Relaxed structures: LiSb3O4Br2

Biaxial strain was applied to LiSb3O4Br2 in the (100) plane. Positive strain is tensile. Indices refer to the conventional cell of the ordered crystal (Amm2). The atoms and the rest of the lattice relaxed, so that the only stress is the imposed one.

LiSb3O4Br2 (Amm2), relaxed in r2SCAN+D4+SOC:
{"group": "Amm2", "cell": {"a": 5.326, "b": 5.336, "c": 12.191}, "sites": [["Br", "2a", 0, 0, 0.3113], ["Br", "2b", 0.5, 0, 0.8212], ["Li", "2a", 0, 0, 0.9996], ["O", "8f", 0.2559, 0.2435, 0.5651], ["Sb", "2a", 0, 0, 0.6528], ["Sb", "2b", 0.5, 0, 0.1513], ["Sb", "2b", 0.5, 0, 0.4737]]}

LiSb3O4Br2 (Amm2), -2% biaxial strain in the (100) plane, relaxed in HSE06:
{"group": "Amm2", "cell": {"a": 5.351, "b": 5.23, "c": 12.133}, "sites": [["Br", "2a", 0, 0, 0.6883], ["Br", "2b", 0.5, 0, 0.1821], ["Li", "2a", 0, 0, 0.9985], ["O", "8f", 0.257, 0.2443, 0.4349], ["Sb", "2a", 0, 0, 0.3473], ["Sb", "2b", 0.5, 0, 0.5267], ["Sb", "2b", 0.5, 0, 0.8473]]}

LiSb3O4Br2 (Amm2), -2% biaxial strain in the (100) plane, relaxed in PBEsol:
{"group": "Amm2", "cell": {"a": 5.36, "b": 5.232, "c": 11.813}, "sites": [["Br", "2a", 0, 0, 0.6873], ["Br", "2b", 0.5, 0, 0.1819], ["Li", "2a", 0, 0, 0], ["O", "8f", 0.2553, 0.2461, 0.4356], ["Sb", "2a", 0, 0, 0.3441], ["Sb", "2b", 0.5, 0, 0.5299], ["Sb", "2b", 0.5, 0, 0.8442]]}

LiSb3O4Br2 (Amm2), -2% biaxial strain in the (100) plane, relaxed in r2SCAN:
{"group": "Amm2", "cell": {"a": 5.372, "b": 5.246, "c": 12.082}, "sites": [["Br", "2a", 0, 0, 0.685], ["Br", "2b", 0.5, 0, 0.1799], ["Li", "2a", 0, 0, 0.0019], ["O", "8f", 0.2564, 0.245, 0.4351], ["Sb", "2a", 0, 0, 0.3474], ["Sb", "2b", 0.5, 0, 0.5277], ["Sb", "2b", 0.5, 0, 0.8475]]}

LiSb3O4Br2 (Amm2), -2% biaxial strain in the (100) plane, relaxed in r2SCAN+D4+SOC:
{"group": "Amm2", "cell": {"a": 5.357, "b": 5.23, "c": 11.945}, "sites": [["Br", "2a", 0, 0, 0.6836], ["Br", "2b", 0.5, 0, 0.1793], ["Li", "2a", 0, 0, 0.003], ["O", "8f", 0.256, 0.2454, 0.4353], ["Sb", "2a", 0, 0, 0.3467], ["Sb", "2b", 0.5, 0, 0.5292], ["Sb", "2b", 0.5, 0, 0.8468]]}

LiSb3O4Br2 (Amm2), -1% biaxial strain in the (100) plane, relaxed in HSE06:
{"group": "Amm2", "cell": {"a": 5.338, "b": 5.283, "c": 12.256}, "sites": [["Br", "2a", 0, 0, 0.6917], ["Br", "2b", 0.5, 0, 0.1824], ["Li", "2a", 0, 0, 0.9966], ["O", "8f", 0.257, 0.2434, 0.4346], ["Sb", "2a", 0, 0, 0.3475], ["Sb", "2b", 0.5, 0, 0.525], ["Sb", "2b", 0.5, 0, 0.8481]]}

LiSb3O4Br2 (Amm2), -1% biaxial strain in the (100) plane, relaxed in PBEsol:
{"group": "Amm2", "cell": {"a": 5.344, "b": 5.285, "c": 11.933}, "sites": [["Br", "2a", 0, 0, 0.6899], ["Br", "2b", 0.5, 0, 0.182], ["Li", "2a", 0, 0, 0.9984], ["O", "8f", 0.2552, 0.2452, 0.4354], ["Sb", "2a", 0, 0, 0.3443], ["Sb", "2b", 0.5, 0, 0.5284], ["Sb", "2b", 0.5, 0, 0.8451]]}

LiSb3O4Br2 (Amm2), -1% biaxial strain in the (100) plane, relaxed in r2SCAN:
{"group": "Amm2", "cell": {"a": 5.357, "b": 5.3, "c": 12.206}, "sites": [["Br", "2a", 0, 0, 0.6879], ["Br", "2b", 0.5, 0, 0.1798], ["Li", "2a", 0, 0, 0.0004], ["O", "8f", 0.2563, 0.244, 0.4349], ["Sb", "2a", 0, 0, 0.3476], ["Sb", "2b", 0.5, 0, 0.5262], ["Sb", "2b", 0.5, 0, 0.8484]]}

LiSb3O4Br2 (Amm2), -1% biaxial strain in the (100) plane, relaxed in r2SCAN+D4+SOC:
{"group": "Amm2", "cell": {"a": 5.341, "b": 5.283, "c": 12.067}, "sites": [["Br", "2a", 0, 0, 0.6859], ["Br", "2b", 0.5, 0, 0.179], ["Li", "2a", 0, 0, 0.0018], ["O", "8f", 0.256, 0.2444, 0.4351], ["Sb", "2a", 0, 0, 0.347], ["Sb", "2b", 0.5, 0, 0.5278], ["Sb", "2b", 0.5, 0, 0.8478]]}

LiSb3O4Br2 (Amm2), +1% biaxial strain in the (100) plane, relaxed in HSE06:
{"group": "Amm2", "cell": {"a": 5.317, "b": 5.39, "c": 12.504}, "sites": [["Br", "2a", 0, 0, 0.2996], ["Br", "2b", 0.5, 0, 0.8155], ["Li", "2a", 0, 0, 0.008], ["O", "8f", 0.257, 0.2413, 0.5661], ["Sb", "2a", 0, 0, 0.6527], ["Sb", "2b", 0.5, 0, 0.1508], ["Sb", "2b", 0.5, 0, 0.4792]]}

LiSb3O4Br2 (Amm2), +1% biaxial strain in the (100) plane, relaxed in PBEsol:
{"group": "Amm2", "cell": {"a": 5.317, "b": 5.392, "c": 12.175}, "sites": [["Br", "2a", 0, 0, 0.3035], ["Br", "2b", 0.5, 0, 0.8169], ["Li", "2a", 0, 0, 0.0053], ["O", "8f", 0.2551, 0.2433, 0.5652], ["Sb", "2a", 0, 0, 0.6554], ["Sb", "2b", 0.5, 0, 0.1533], ["Sb", "2b", 0.5, 0, 0.4752]]}

LiSb3O4Br2 (Amm2), +1% biaxial strain in the (100) plane, relaxed in r2SCAN:
{"group": "Amm2", "cell": {"a": 5.33, "b": 5.407, "c": 12.452}, "sites": [["Br", "2a", 0, 0, 0.305], ["Br", "2b", 0.5, 0, 0.8199], ["Li", "2a", 0, 0, 0.003], ["O", "8f", 0.2562, 0.2419, 0.5657], ["Sb", "2a", 0, 0, 0.6522], ["Sb", "2b", 0.5, 0, 0.1501], ["Sb", "2b", 0.5, 0, 0.4773]]}

LiSb3O4Br2 (Amm2), +1% biaxial strain in the (100) plane, relaxed in r2SCAN+D4+SOC:
{"group": "Amm2", "cell": {"a": 5.312, "b": 5.39, "c": 12.311}, "sites": [["Br", "2a", 0, 0, 0.3081], ["Br", "2b", 0.5, 0, 0.8213], ["Li", "2a", 0, 0, 0.001], ["O", "8f", 0.2558, 0.2424, 0.5653], ["Sb", "2a", 0, 0, 0.6526], ["Sb", "2b", 0.5, 0, 0.1505], ["Sb", "2b", 0.5, 0, 0.4753]]}

LiSb3O4Br2 (Amm2), +2% biaxial strain in the (100) plane, relaxed in HSE06:
{"group": "Amm2", "cell": {"a": 5.31, "b": 5.443, "c": 12.628}, "sites": [["Br", "2a", 0, 0, 0.295], ["Br", "2b", 0.5, 0, 0.814], ["Li", "2a", 0, 0, 0.0106], ["O", "8f", 0.257, 0.2402, 0.5665], ["Sb", "2a", 0, 0, 0.6527], ["Sb", "2b", 0.5, 0, 0.1504], ["Sb", "2b", 0.5, 0, 0.4815]]}

LiSb3O4Br2 (Amm2), +2% biaxial strain in the (100) plane, relaxed in PBEsol:
{"group": "Amm2", "cell": {"a": 5.307, "b": 5.445, "c": 12.295}, "sites": [["Br", "2a", 0, 0, 0.2997], ["Br", "2b", 0.5, 0, 0.8159], ["Li", "2a", 0, 0, 0.0073], ["O", "8f", 0.2551, 0.2422, 0.5655], ["Sb", "2a", 0, 0, 0.6553], ["Sb", "2b", 0.5, 0, 0.1527], ["Sb", "2b", 0.5, 0, 0.4772]]}

LiSb3O4Br2 (Amm2), +2% biaxial strain in the (100) plane, relaxed in r2SCAN:
{"group": "Amm2", "cell": {"a": 5.319, "b": 5.461, "c": 12.575}, "sites": [["Br", "2a", 0, 0, 0.3007], ["Br", "2b", 0.5, 0, 0.8195], ["Li", "2a", 0, 0, 0.0049], ["O", "8f", 0.2562, 0.2407, 0.566], ["Sb", "2a", 0, 0, 0.6522], ["Sb", "2b", 0.5, 0, 0.1496], ["Sb", "2b", 0.5, 0, 0.4793]]}

LiSb3O4Br2 (Amm2), +2% biaxial strain in the (100) plane, relaxed in r2SCAN+D4+SOC:
{"group": "Amm2", "cell": {"a": 5.299, "b": 5.443, "c": 12.433}, "sites": [["Br", "2a", 0, 0, 0.3045], ["Br", "2b", 0.5, 0, 0.8213], ["Li", "2a", 0, 0, 0.0025], ["O", "8f", 0.2558, 0.2413, 0.5656], ["Sb", "2a", 0, 0, 0.6525], ["Sb", "2b", 0.5, 0, 0.1498], ["Sb", "2b", 0.5, 0, 0.4771]]}

LiSb3O4Br2 (Amm2), +2% biaxial strain in the (100) plane, other dimensions held, relaxed in HSE06:
{"group": "Amm2", "cell": {"a": 5.326, "b": 5.443, "c": 12.628}, "sites": [["Br", "2a", 0, 0, 0.2945], ["Br", "2b", 0.5, 0, 0.8134], ["Li", "2a", 0, 0, 0.0112], ["O", "8f", 0.2572, 0.2402, 0.5665], ["Sb", "2a", 0, 0, 0.6526], ["Sb", "2b", 0.5, 0, 0.1505], ["Sb", "2b", 0.5, 0, 0.4818]]}

LiSb3O4Br2 (Amm2), +2% biaxial strain in the (100) plane, other dimensions held, relaxed in PBEsol:
{"group": "Amm2", "cell": {"a": 5.33, "b": 5.445, "c": 12.295}, "sites": [["Br", "2a", 0, 0, 0.2991], ["Br", "2b", 0.5, 0, 0.8153], ["Li", "2a", 0, 0, 0.008], ["O", "8f", 0.2554, 0.2422, 0.5656], ["Sb", "2a", 0, 0, 0.6551], ["Sb", "2b", 0.5, 0, 0.1528], ["Sb", "2b", 0.5, 0, 0.4776]]}

LiSb3O4Br2 (Amm2), +2% biaxial strain in the (100) plane, other dimensions held, relaxed in r2SCAN:
{"group": "Amm2", "cell": {"a": 5.343, "b": 5.461, "c": 12.575}, "sites": [["Br", "2a", 0, 0, 0.3001], ["Br", "2b", 0.5, 0, 0.8187], ["Li", "2a", 0, 0, 0.0056], ["O", "8f", 0.2565, 0.2408, 0.5661], ["Sb", "2a", 0, 0, 0.652], ["Sb", "2b", 0.5, 0, 0.1497], ["Sb", "2b", 0.5, 0, 0.4797]]}

LiSb3O4Br2 (Amm2), +2% biaxial strain in the (100) plane, other dimensions held, relaxed in r2SCAN+D4+SOC:
{"group": "Amm2", "cell": {"a": 5.326, "b": 5.443, "c": 12.433}, "sites": [["Br", "2a", 0, 0, 0.3039], ["Br", "2b", 0.5, 0, 0.8205], ["Li", "2a", 0, 0, 0.0032], ["O", "8f", 0.2561, 0.2413, 0.5657], ["Sb", "2a", 0, 0, 0.6523], ["Sb", "2b", 0.5, 0, 0.1498], ["Sb", "2b", 0.5, 0, 0.4776]]}
